Relaxed surfaces of Y2Fe3Ru (R-3m)

Miller indices refer to the conventional cell with roughly a = 5.2 Å, c = 12.8 Å. A slab's termination, or an adsorbate's site, needn't be the most stable one. Unless it was free, the lattice is the bulk crystal's, which may come from another functional.

A (10-11) slab (18 Fe, 6 Ru and 12 Y atoms, net moment 45.6 μB), relaxed in r2SCAN:
36
Lattice="5.2991 0 0 -0.1765 9.0741 0 0 0 28.097" pbc="T T F"
Fe 1.22 8.284 7.914
Y 4.071 0.859 8.108
Y 1.219 5.147 8.17
Fe 1.395 0.764 9.731
Fe -0.105 7.494 9.742
Ru 0.005 3.001 9.776
Fe 2.644 2.993 9.819
Fe 3.926 5.267 9.819
Ru 2.602 7.501 9.767
Y 4.049 0.71 11.332
Y 1.303 5.249 11.359
Fe 1.376 2.227 11.924
Fe 3.928 6.752 11.918
Y 1.273 8.259 12.436
Y 4.005 3.723 12.454
Fe 0.081 1.441 14.037
Ru 2.741 1.444 14.043
Fe 1.369 3.714 14.049
Fe 3.93 8.251 14.049
Ru -0.004 5.984 14.054
Fe 2.656 5.988 14.06
Y 4.031 3.706 15.643
Y 1.289 8.244 15.661
Fe 4.109 0.677 16.179
Fe 1.361 5.202 16.173
Y 1.435 2.18 16.738
Y 3.988 6.719 16.765
Fe 4.111 2.162 18.278
Fe 0.094 4.436 18.278
Ru 2.733 4.428 18.321
Ru -0.04 9.002 18.33
Fe 1.343 6.665 18.366
Fe 2.666 9.009 18.355
Y 1.518 2.281 19.927
Y 3.966 6.57 19.989
Fe 1.341 8.219 20.183

A (10-11) slab (9 Fe, 3 Ru and 6 Y atoms, net moment 22.6 μB), relaxed in r2SCAN with the first 8 atoms held:
18
Lattice="5.2101 0 0 -2.605 4.6146 0 0 0 27.5624" pbc="T T F"
Y 2.605 3.165 11.381
Fe 2.605 0.101 11.916
Y 0 1.652 12.45
Ru 2.605 1.673 14.049
Fe -1.303 3.981 14.049
Fe 1.303 3.981 14.049
Y 0 1.695 15.647
Fe 2.605 3.245 16.181
Fe 0 1.56 7.949
Y 2.605 3.142 8.116
Fe 1.327 0.831 9.794
Fe 3.883 0.831 9.794
Ru 0 3.179 9.786
Y 2.605 0.17 16.748
Ru 0 0.2 18.325
Fe -1.318 2.5 18.304
Fe 1.318 2.5 18.304
Y 2.605 0.195 19.911

A (0001) slab (18 Fe, 6 Ru and 12 Y atoms, net moment 46.1 μB), relaxed in r2SCAN:
36
Lattice="5.2101 0 0 0 9.0241 0 0 0 28.3877" pbc="T T F"
Ru 0 8.972 7.989
Y 2.605 1.315 8.053
Y 0 6.102 8.133
Fe 0 1.537 9.815
Fe 1.306 3.775 9.837
Fe 3.904 3.775 9.837
Fe 2.605 5.978 9.895
Fe 1.32 8.241 9.873
Fe 3.89 8.241 9.873
Y 2.605 1.512 11.414
Y 0 6.006 11.451
Ru 0 3.021 12.003
Ru 2.605 7.502 12.037
Y 0 0.002 12.547
Y 2.605 4.504 12.556
Fe 2.605 0 14.194
Fe 1.304 2.256 14.174
Fe 3.906 2.256 14.174
Fe 0 4.512 14.194
Fe 1.304 6.768 14.214
Fe 3.906 6.768 14.214
Y 2.605 4.52 15.832
Y 0 9.022 15.84
Ru 2.605 1.522 16.35
Ru 0 6.003 16.385
Y 0 3.018 16.937
Y 2.605 7.512 16.973
Fe 1.32 0.783 18.514
Fe 3.89 0.783 18.514
Fe 2.605 3.046 18.492
Fe 1.306 5.249 18.551
Fe 3.904 5.249 18.551
Fe 0 7.487 18.573
Y 0 2.922 20.255
Y 2.605 7.709 20.335
Ru 0 0.052 20.399

A (01-12) slab (18 Fe, 6 Ru and 12 Y atoms, net moment 46.1 μB), relaxed in r2SCAN:
36
Lattice="5.2101 0 0 0 10.5982 0 0 0 26.4439" pbc="T T F"
Fe 1.247 6.698 7.87
Fe 3.963 6.698 7.87
Y 0 4.02 8.398
Y 0 9.376 8.418
Fe 2.605 5.363 9.47
Ru 2.605 8.091 9.493
Fe 2.605 0.09 9.615
Ru 2.605 2.801 9.612
Y 0 1.455 10.454
Y 0 6.736 10.456
Fe 1.286 4.085 11.347
Fe 3.924 4.085 11.347
Fe 1.291 9.414 11.311
Fe 3.919 9.414 11.311
Y 2.605 1.478 12.326
Y 2.605 6.763 12.283
Ru 0 0.177 13.222
Fe 0 2.811 13.248
Ru 0 5.476 13.222
Fe 0 8.14 13.196
Y 2.605 9.474 14.118
Y 2.605 4.188 14.161
Fe 1.291 1.537 15.133
Fe 3.919 1.537 15.133
Fe 1.286 6.866 15.097
Fe 3.924 6.866 15.097
Y 0 4.215 15.987
Y 0 9.496 15.99
Fe 2.605 0.263 16.829
Ru 2.605 8.15 16.832
Ru 2.605 2.86 16.951
Fe 2.605 5.588 16.974
Y 0 1.576 18.026
Y 0 6.931 18.046
Fe 1.247 4.253 18.574
Fe 3.963 4.253 18.574

A (02-21) slab (30 Fe, 10 Ru and 20 Y atoms, net moment 75.4 μB), relaxed in r2SCAN:
60
Lattice="9.2291 0 0 2.9412 9.9964 0 0 0 26.4162" pbc="T T F"
Ru 2.987 9.99 7.965
Y 6.022 3.626 8.344
Y 7.458 8.703 8.321
Fe 2.288 0.677 8.909
Fe 6.991 0.659 8.897
Y 9.295 2.709 8.854
Fe 3.869 5.642 8.944
Fe 8.285 5.717 8.922
Y 10.736 7.697 8.85
Fe 4.489 8.197 8.907
Fe 3.149 3.136 8.954
Ru 4.655 1.329 9.847
Ru 6.075 6.372 9.861
Y 1.491 4.993 10.714
Y 0.001 -0.001 10.756
Fe 6.926 2.065 10.934
Fe 7.651 4.503 10.92
Fe 8.397 7.069 10.912
Fe 9.106 9.509 10.927
Fe 2.289 2.051 10.99
Fe 3.745 7.032 10.988
Y 4.626 4.069 11.286
Y 6.076 9.075 11.265
Ru 9.232 2.729 12.058
Ru 10.689 7.702 12.058
Y 4.646 1.343 12.928
Y 6.114 6.354 12.94
Fe 1.572 0.895 13.208
Fe 2.318 3.402 13.204
Fe 6.924 3.394 13.213
Fe 3.043 5.893 13.208
Fe 3.767 8.384 13.212
Fe 8.39 8.393 13.203
Y 7.727 0.448 13.488
Y 9.2 5.433 13.477
Ru 4.625 4.085 14.358
Ru 6.082 9.058 14.358
Y 10.688 7.718 15.13
Y 9.238 2.712 15.152
Fe 2.34 4.755 15.428
Fe 3.796 9.736 15.426
Fe 6.208 2.278 15.489
Fe 6.917 4.718 15.505
Fe 7.664 7.284 15.496
Fe 8.389 9.722 15.482
Y 3.143 1.791 15.661
Y 4.594 6.794 15.702
Ru 7.718 0.461 16.57
Ru 9.239 5.415 16.556
Fe 0.856 1.114 17.507
Fe 5.382 1.132 17.52
Fe 1.596 3.59 17.509
Fe 2.216 6.145 17.473
Fe 7.029 6.07 17.494
Fe 2.936 8.651 17.462
Y 4.579 4.09 17.566
Y 6.019 9.078 17.562
Y 7.856 3.084 18.095
Y 9.292 8.161 18.072
Ru 3.099 1.797 18.451

A (01-15) slab (30 Fe, 10 Ru and 20 Y atoms, net moment 76.9 μB), relaxed in r2SCAN:
60
Lattice="9.0758 0 0 -2.9909 9.9817 0 0 0 26.6207" pbc="T T F"
Fe 2.346 3.427 7.908
Y 7.097 2.151 8.305
Y 5.527 7.072 8.335
Y 3.944 1.112 8.88
Fe 0.964 1.671 8.924
Fe 0.211 4.129 8.929
Ru 4.661 4.113 8.904
Y 2.364 6.225 8.896
Fe -0.695 6.575 8.966
Fe -1.413 9.086 8.956
Ru 3.352 9.161 8.978
Fe 6.956 4.788 9.877
Fe 5.517 9.829 9.917
Y 2.495 3.465 10.788
Y 0.978 8.452 10.782
Fe 6.239 0.542 11.013
Fe 5.501 2.969 10.976
Fe 4.716 5.52 10.987
Fe 3.994 7.963 11.025
Ru 1.748 0.512 11.053
Ru 0.229 5.517 11.063
Y -0.562 2.557 11.328
Y -2.079 7.535 11.354
Fe 4.017 1.195 12.172
Fe 2.508 6.195 12.174
Y 7.03 4.824 13.008
Y 5.541 9.824 13.018
Fe 1.766 1.881 13.304
Ru 6.294 1.892 13.305
Fe 1.005 4.38 13.31
Fe 0.244 6.88 13.317
Ru 4.793 6.869 13.316
Fe -0.49 9.371 13.31
Y 4.057 3.937 13.613
Y 2.555 8.918 13.602
Fe -0.497 2.565 14.447
Fe -2.006 7.566 14.449
Y 4.09 1.226 15.266
Y 2.572 6.204 15.293
Fe 7.093 0.798 15.596
Ru 1.782 3.244 15.558
Fe 6.371 3.24 15.634
Fe 5.586 5.792 15.644
Ru 0.263 8.249 15.568
Fe 4.848 8.219 15.608
Y 1.033 0.308 15.839
Y -0.485 5.296 15.833
Fe 4.13 3.973 16.744
Fe 2.579 8.914 16.704
Ru 4.744 9.582 17.642
Fe 2.706 2.186 17.655
Y -0.354 2.536 17.725
Fe 1.8 4.632 17.691
Ru 6.426 4.648 17.717
Fe 1.046 7.09 17.697
Y -1.934 7.649 17.741
Fe 0.433 9.656 17.664
Y 5.559 1.689 18.286
Y 3.989 6.61 18.316
Fe -0.335 5.334 18.713

A (10-17) slab (36 Fe, 12 Ru and 24 Y atoms, net moment 93.2 μB), relaxed in r2SCAN:
72
Lattice="5.2101 0 0 0 22.7924 0 0 0 25.6636" pbc="T T F"
Fe 2.605 2.169 7.796
Y 0 8.904 7.928
Y 2.605 20.336 7.903
Fe 1.303 0.268 8.644
Fe 3.907 0.268 8.644
Fe 1.325 11.699 8.68
Fe 3.885 11.699 8.68
Ru 0 6.207 8.804
Ru 2.605 17.576 8.816
Y 0 3.126 9.027
Y 2.605 14.472 8.976
Y 2.605 5.239 9.189
Y 0 16.619 9.272
Fe 2.605 9.738 9.473
Fe 0 21.114 9.474
Ru 2.605 1.972 10.209
Ru 0 13.383 10.181
Fe 1.31 7.707 10.324
Fe 3.901 7.707 10.324
Fe 1.297 19.092 10.319
Fe 3.913 19.092 10.319
Y 0 10.352 10.939
Y 2.605 21.735 10.951
Fe 0 5.534 11.119
Fe 2.605 16.935 11.123
Y 0 0.779 11.335
Y 2.605 12.197 11.324
Fe 1.302 14.891 11.838
Fe 3.908 14.891 11.838
Fe 1.31 3.48 11.882
Fe 3.9 3.48 11.882
Ru 2.605 9.218 12.019
Ru 0 20.6 12.02
Y 2.605 6.181 12.55
Y 0 17.585 12.563
Fe 2.605 1.391 12.841
Fe 0 12.798 12.823
Y 0 8.008 13.114
Y 2.605 19.396 13.101
Ru 0 4.97 13.645
Ru 2.605 16.381 13.644
Fe 1.295 10.708 13.782
Fe 3.915 10.708 13.782
Fe 1.303 22.09 13.826
Fe 3.907 22.09 13.826
Y 0 1.992 14.339
Y 2.605 13.41 14.329
Fe 2.605 8.654 14.545
Fe 0 20.046 14.54
Y 2.605 3.836 14.725
Y 0 15.246 14.713
Fe 1.296 6.481 15.34
Fe 3.915 6.481 15.34
Fe 1.308 17.889 15.344
Fe 3.902 17.889 15.344
Ru 2.605 0.806 15.482
Ru 0 12.216 15.455
Fe 0 4.451 16.19
Fe 2.605 15.867 16.189
Y 2.605 20.362 16.392
Y 0 8.95 16.475
Y 2.605 11.063 16.637
Y 0 22.509 16.688
Ru 0 19.405 16.847
Ru 2.605 7.982 16.86
Fe 1.28 2.489 16.984
Fe 3.93 2.489 16.984
Fe 1.302 13.921 17.02
Fe 3.908 13.921 17.02
Y 2.605 5.284 17.736
Y 0 16.645 17.761
Fe 0 12.02 17.867

A (21-31) slab (42 Fe, 14 Ru and 28 Y atoms, net moment 106.1 μB), relaxed in r2SCAN:
84
Lattice="5.2991 0 0 0.5296 22.8887 0 0 0 27.1377" pbc="T T F"
Fe 4.121 4.782 7.803
Y 4.04 0.281 7.896
Y 1.616 11.69 7.908
Fe 0.163 2.88 8.632
Fe 2.994 14.364 8.603
Ru 2.822 2.863 8.682
Fe 1.515 8.786 8.747
Ru 0.394 14.323 8.72
Fe 4.478 20.214 8.744
Y 1.483 5.637 8.933
Y 4.455 17.089 8.917
Y 4.166 7.668 9.292
Fe 4.278 12.362 9.429
Y 1.827 19.177 9.387
Fe 1.408 0.886 9.458
Fe 4.144 4.532 10.198
Ru 2.89 10.301 10.168
Fe 5.521 10.295 10.193
Fe 1.741 15.994 10.196
Ru 0.542 21.744 10.208
Fe 3.196 21.738 10.234
Y 4.068 1.503 10.884
Y 1.64 12.963 10.859
Fe 1.525 8.085 10.981
Fe 4.47 19.564 10.998
Y 4.349 14.812 11.23
Y 1.474 3.358 11.279
Ru 0.18 6.063 11.82
Fe 2.842 6.067 11.824
Fe 0.455 17.513 11.79
Ru 3.1 17.522 11.782
Fe 1.385 0.303 11.933
Fe 4.259 11.759 11.901
Y 4.19 8.724 12.447
Y 1.829 20.183 12.497
Fe 4.139 3.989 12.743
Fe 1.723 15.424 12.703
Y 1.594 10.532 12.929
Y 4.54 21.98 12.973
Ru 0.338 13.286 13.547
Fe 0.102 1.839 13.585
Ru 2.753 1.835 13.591
Fe 1.545 7.56 13.569
Fe 2.989 13.281 13.553
Fe 4.46 19.005 13.569
Y 1.497 4.588 14.208
Y 4.38 16.029 14.165
Fe 4.251 11.132 14.395
Fe 1.898 22.586 14.434
Y 1.791 17.827 14.641
Y 4.2 6.397 14.69
Fe 4.131 3.362 15.237
Fe 1.706 14.817 15.205
Fe 0.249 9.054 15.313
Ru 2.91 9.058 15.317
Fe 3.166 20.496 15.348
Ru 0.52 20.487 15.356
Y 4.041 0.308 15.908
Y 1.617 11.762 15.859
Fe 4.45 18.445 16.139
Fe 1.566 7.036 16.156
Y 1.451 2.158 16.279
Y 4.322 13.618 16.254
Fe 2.869 4.826 16.945
Fe 4.246 10.589 16.94
Fe 0.425 16.271 16.904
Ru 3.078 16.266 16.93
Fe 1.88 22.015 16.942
Ru 0.201 4.82 16.969
Fe 4.112 2.759 17.709
Fe 1.682 14.235 17.679
Y 4.224 7.453 17.845
Y 1.793 18.833 17.75
Y 1.608 9.484 18.205
Y 4.465 20.921 18.221
Ru 2.697 0.798 18.418
Fe 1.576 6.335 18.391
Fe 4.442 17.796 18.393
Fe 0.097 0.757 18.535
Fe 2.928 12.24 18.506
Ru 5.568 12.258 18.456
Y 1.475 3.43 19.23
Y 4.35 14.84 19.242
Fe 4.269 10.338 19.334

A (11-23) slab (30 Fe, 10 Ru and 20 Y atoms, net moment 75.8 μB), relaxed in r2SCAN:
60
Lattice="9.0241 0 0 -3.008 10.1623 0 0 0 26.4831" pbc="T T F"
Fe 0.061 7.029 7.867
Y 5.87 3.355 8.335
Y 4.279 8.365 8.276
Fe 3.858 1.181 8.92
Y 0.112 4.203 8.852
Fe 2.245 6.256 8.912
Fe 6.85 6.312 8.869
Ru 1.496 8.777 8.929
Y -1.509 9.343 8.889
Fe 8.128 1.161 8.954
Ru 3.119 3.767 9.011
Fe 5.992 0.532 9.913
Fe 4.556 5.669 9.878
Y 1.507 1.948 10.742
Y -0.021 7.019 10.761
Ru 7.517 2.496 10.932
Fe 6.785 4.953 10.949
Ru 6.005 7.536 10.939
Fe 5.257 10.001 10.938
Fe 2.253 4.921 11.03
Fe 0.726 10.02 11.018
Y 4.547 2.874 11.303
Y 3.015 7.948 11.281
Fe 0 4.276 12.104
Fe -1.531 9.363 12.096
Y 6.037 0.609 12.975
Y 4.528 5.7 12.96
Ru 3.008 1.074 13.242
Fe 2.269 3.612 13.242
Ru 1.504 6.156 13.242
Fe 0.739 8.699 13.241
Fe 5.264 8.682 13.226
Fe 6.768 3.629 13.257
Y -0.021 1.54 13.509
Y -1.52 6.611 13.523
Fe 4.539 2.948 14.387
Fe 3.008 8.035 14.379
Y -0.007 4.363 15.202
Y -1.539 9.437 15.18
Fe 2.282 2.291 15.465
Fe 6.775 2.31 15.545
Ru 6.027 4.776 15.544
Fe 0.756 7.391 15.453
Fe 5.247 7.359 15.534
Ru 4.515 9.815 15.552
Y 4.509 0.201 15.741
Y 3.029 5.293 15.722
Fe 0.024 1.617 16.57
Fe -1.548 6.642 16.605
Fe 6.912 0.988 17.529
Ru -0.111 8.544 17.472
Fe 2.158 0.968 17.563
Y 4.517 2.968 17.594
Ru 1.512 3.534 17.554
Fe 5.182 5.999 17.614
Fe 0.763 6.055 17.571
Y 2.896 8.109 17.631
Y 6.163 8.956 18.148
Y 7.753 3.946 18.207
Fe 2.947 5.283 18.616
